Relaxed crystal structures

InGa2AlO6 (C2/m), relaxed in r2SCAN:
{"group": "C2/m", "cell": {"a": 12.565, "b": 3.098, "c": 11.724, "beta": 102.36}, "sites": [["Al", "4i", 0.0878, 0, 0.8911], ["In", "4i", 0.342, 0, 0.8445], ["O", "4i", 0.1589, 0, 0.0367], ["O", "4i", 0.4836, 0, 0.1279], ["O", "4i", 0.1638, 0, 0.7781], ["Ga", "4i", 0.0894, 0, 0.4004], ["Ga", "4i", 0.3468, 0, 0.3441], ["O", "4i", 0.1569, 0, 0.5552], ["O", "4i", 0.4927, 0, 0.6274], ["O", "4i", 0.1799, 0, 0.2924]]}

InGa2AlO6 (P21/m), relaxed in r2SCAN:
{"group": "P2_1/m", "cell": {"a": 12.529, "b": 3.092, "c": 11.771, "beta": 102.85}, "sites": [["Al", "2e", 0.1576, 0.25, 0.1082], ["In", "2e", 0.9092, 0.25, 0.1569], ["O", "2e", 0.0873, 0.25, 0.9617], ["O", "2e", 0.7697, 0.25, 0.8736], ["O", "2e", 0.0871, 0.25, 0.2253], ["Ga", "2e", 0.1562, 0.25, 0.5972], ["Al", "2e", 0.9049, 0.25, 0.6558], ["O", "2e", 0.0939, 0.25, 0.4406], ["O", "2e", 0.7607, 0.25, 0.3722], ["O", "2e", 0.0642, 0.25, 0.7041], ["Ga", "2e", 0.3448, 0.25, 0.8944], ["In", "2e", 0.5952, 0.25, 0.838], ["O", "2e", 0.4179, 0.25, 0.0466], ["O", "2e", 0.7366, 0.25, 0.1268], ["O", "2e", 0.4162, 0.25, 0.7716], ["Ga", "2e", 0.3321, 0.25, 0.3991], ["Ga", "2e", 0.5992, 0.25, 0.3477], ["O", "2e", 0.4027, 0.25, 0.5524], ["O", "2e", 0.7508, 0.25, 0.6292], ["O", "2e", 0.4268, 0.25, 0.2969]]}

InGa2AlO6 (C2/m), relaxed in r2SCAN:
{"group": "C2/m", "cell": {"a": 12.408, "b": 3.084, "c": 11.864, "beta": 103.6}, "sites": [["Ga", "4i", 0.1044, 0, 0.8966], ["In", "4i", 0.3464, 0, 0.8361], ["O", "4i", 0.1746, 0, 0.0507], ["O", "4i", 0.4798, 0, 0.1227], ["O", "4i", 0.166, 0, 0.7677], ["Ga", "4i", 0.0867, 0, 0.4023], ["Al", "4i", 0.3464, 0, 0.347], ["O", "4i", 0.1527, 0, 0.557], ["O", "4i", 0.4976, 0, 0.6298], ["O", "4i", 0.1819, 0, 0.3005]]}

InGa2AlO6 (C2/m), relaxed in PBEsol:
{"group": "C2/m", "cell": {"a": 12.39, "b": 3.089, "c": 11.884, "beta": 103.74}, "sites": [["Ga", "4i", 0.1075, 0, 0.8976], ["In", "4i", 0.3482, 0, 0.8361], ["O", "4i", 0.178, 0, 0.0526], ["O", "4i", 0.4777, 0, 0.1207], ["O", "4i", 0.1667, 0, 0.767], ["Ga", "4i", 0.0864, 0, 0.4028], ["Al", "4i", 0.3456, 0, 0.3465], ["O", "4i", 0.1537, 0, 0.5574], ["O", "4i", 0.4981, 0, 0.6301], ["O", "4i", 0.1809, 0, 0.3]]}
